Relaxed structures from a DFT study of these cases:
- methoxo(methyl)bis(methylcyclopentadienyl)hafnium adsorbed on hydroxylated monoclinic ZrO2(-111), with 4.5 bridging OH per nm²
- the reaction O-H* + Hf(MeCp)2Me(OMe) → O-Hf(MeCp)2Me* + MeOH (Hf(MeCp)2Me(OMe) = methoxo(methyl)bis(methylcyclopentadienyl)hafnium) on hydroxylated monoclinic ZrO2(-111), with 4.5 bridging OH per nm²
- the reaction O-H* + Hf(MeCp)2Me(OMe) → O-Hf(MeCp)2(OMe)* + CH4 (Hf(MeCp)2Me(OMe) = methoxo(methyl)bis(methylcyclopentadienyl)hafnium) on hydroxylated monoclinic ZrO2(-111), with 4.5 bridging OH per nm²
- the reaction Hf(MeCp)2Me(OMe) → Hf(MeCp)2(OMe)* + Me* (Hf(MeCp)2Me(OMe) = methoxo(methyl)bis(methylcyclopentadienyl)hafnium) on hydroxylated monoclinic ZrO2(-111), with 4.5 bridging OH per nm²

They can include metastable forms and reference structures, such as a clean host or a free molecule. Learned potentials proposed many of the starting structures, and made any amorphous part.

A slab (C14H32HfO79Zr36), relaxed in r2SCAN+rVV10 with the first 45 atoms held:
162
Lattice="11.9703 0 0 -4.9808 11.1149 0 0 0 32.5" pbc="T T F"
H 0.136 2.003 6.001
H 6.455 5.707 6.001
H 0.808 9.414 6
H 7.439 2.71 6.131
H 1.79 6.416 6.131
H -3.862 10.115 6.135
O -0.314 2.757 6.399
O 6.005 6.461 6.4
O 0.357 10.167 6.4
O 7.946 3.331 6.665
O 2.297 7.037 6.664
O -3.355 10.739 6.665
O 10.665 0.424 7.316
O 5.014 4.129 7.315
O -0.636 7.834 7.316
O 4.15 0.677 7.63
O 8.146 0.699 7.563
Zr 9.684 2.355 7.648
O -1.501 4.382 7.631
O 2.496 4.404 7.561
Zr 4.033 6.059 7.648
O -3.154 8.109 7.562
O 4.819 8.087 7.63
Zr -1.617 9.764 7.648
Zr 3.741 2.632 8.046
Zr -1.91 6.337 8.046
Zr 4.411 10.042 8.046
Zr 6.226 0.108 8.101
Zr 0.575 3.813 8.1
Zr 6.894 7.518 8.101
O 1.75 2.014 8.175
O 8.07 5.719 8.178
O 2.42 9.424 8.178
Zr 0.501 0.4 8.405
Zr 6.821 4.106 8.405
Zr 1.17 7.811 8.405
O 5.89 2.14 8.743
O 0.24 5.845 8.743
O 6.559 9.55 8.743
O -0.659 2.231 9.026
O 5.661 5.936 9.027
O 0.01 9.641 9.027
O 8.57 3.07 9.241
O 2.919 6.775 9.241
O -2.731 10.48 9.24
O 3.808 3.031 9.971
O -1.861 6.706 9.986
O 4.467 10.427 9.998
O 6.69 0.189 10.312
O 1.02 3.903 10.307
O 7.354 7.598 10.326
O 0.235 0.311 10.544
O 6.568 4.019 10.549
O 0.917 7.734 10.544
Zr 5.568 2.026 10.839
Zr -0.094 5.738 10.836
Zr 6.221 9.448 10.861
O 4.245 0.462 10.993
O 4.917 7.88 11.01
O -1.404 4.165 11.064
Zr -0.278 2.336 11.168
Zr 6.044 6.038 11.179
Zr 0.389 9.753 11.162
Zr -2.68 10.964 11.245
Zr 8.617 3.536 11.293
Zr 2.973 7.273 11.257
O 9.744 1.724 11.425
O 4.1 5.441 11.427
O -1.562 9.134 11.409
Zr 2.776 3.872 11.549
Zr 8.43 0.164 11.599
Zr -2.885 7.57 11.585
O 1.79 1.881 11.833
O 8.107 5.547 11.921
O 2.461 9.302 11.9
O 7.295 1.982 12.103
O 1.655 5.706 12.085
O -4.004 9.41 12.114
O 4.512 2.867 12.408
O -1.116 6.604 12.417
O 5.224 10.319 12.482
O -0.231 2.746 13.211
O 6.105 6.581 13.193
O 0.464 10.27 13.171
O 3.355 7.366 13.388
O -2.325 11.066 13.376
O 9.001 3.568 13.527
O 2.455 3.764 13.643
O 8.18 0.124 13.736
O -3.233 7.459 13.673
Zr 1.559 1.765 13.978
Zr 2.172 9.195 14.028
O 6.537 3.883 14.146
Zr 7.838 5.475 14.059
O 0.943 7.585 14.185
O 0.254 0.178 14.3
Zr 4.562 3.269 14.341
Zr 2.145 5.8 14.292
Zr -1.063 7 14.341
Zr -3.556 9.491 14.319
Zr 7.687 2.086 14.388
Zr 5.267 10.694 14.445
O -1.491 8.933 14.718
O 5.775 1.489 14.775
Zr -1.199 3.66 14.828
O 0.203 5.229 14.789
O 4.175 5.227 14.804
Zr 4.976 7.263 14.771
O 6.465 8.933 14.84
Zr -0.694 10.954 14.764
O 3.316 1.764 15.112
O -2.309 5.491 15.054
O 3.98 9.182 15.107
O 9.76 1.555 15.363
O 0.577 2.603 15.624
O 6.695 6.288 15.731
O 0.941 9.872 15.697
O 2.974 6.858 16.02
O -2.596 10.539 16.017
O 8.001 3.069 16.255
H 1.995 0.199 16.435
H 2.512 7.602 16.425
H 1.443 10.345 16.389
H 0.928 2.886 16.47
H 6.602 5.681 16.479
H 3.092 10.585 16.746
H 6.846 0.8 16.784
H 7.265 3.45 16.776
H 0.103 0.378 16.872
O -1.436 3.707 16.961
C 7.714 0.356 17.277
H -0.366 5.451 17.254
Hf 9.348 1.934 17.491
H -2.113 5.562 17.592
C -1.233 4.922 17.667
H 5.068 9.952 17.714
C 11.485 0.54 17.762
H 7.94 6.867 17.919
H 5.399 4.852 18.014
H 0.674 3.481 18.205
C 5.432 10.847 18.199
H 7.394 0.029 18.27
H 1.754 2.082 18.346
H 5.64 2.222 18.379
C 6.278 4.343 18.402
C 6.385 2.968 18.62
C -0.302 1.595 18.691
C 0.849 2.548 18.746
H -1.038 4.717 18.722
C 7.462 4.981 18.887
C 7.727 6.454 18.911
C 7.659 2.707 19.204
H 6.863 7.002 19.298
C 9.895 0.305 19.376
C 8.288 3.981 19.397
H 8.578 6.685 19.553
C 10.655 1.46 19.669
H 7.858 1.834 19.812
H 1.065 2.827 19.779
H 9.206 4.156 19.94
H 4.083 11.044 19.95
H 10.526 2.1 20.531
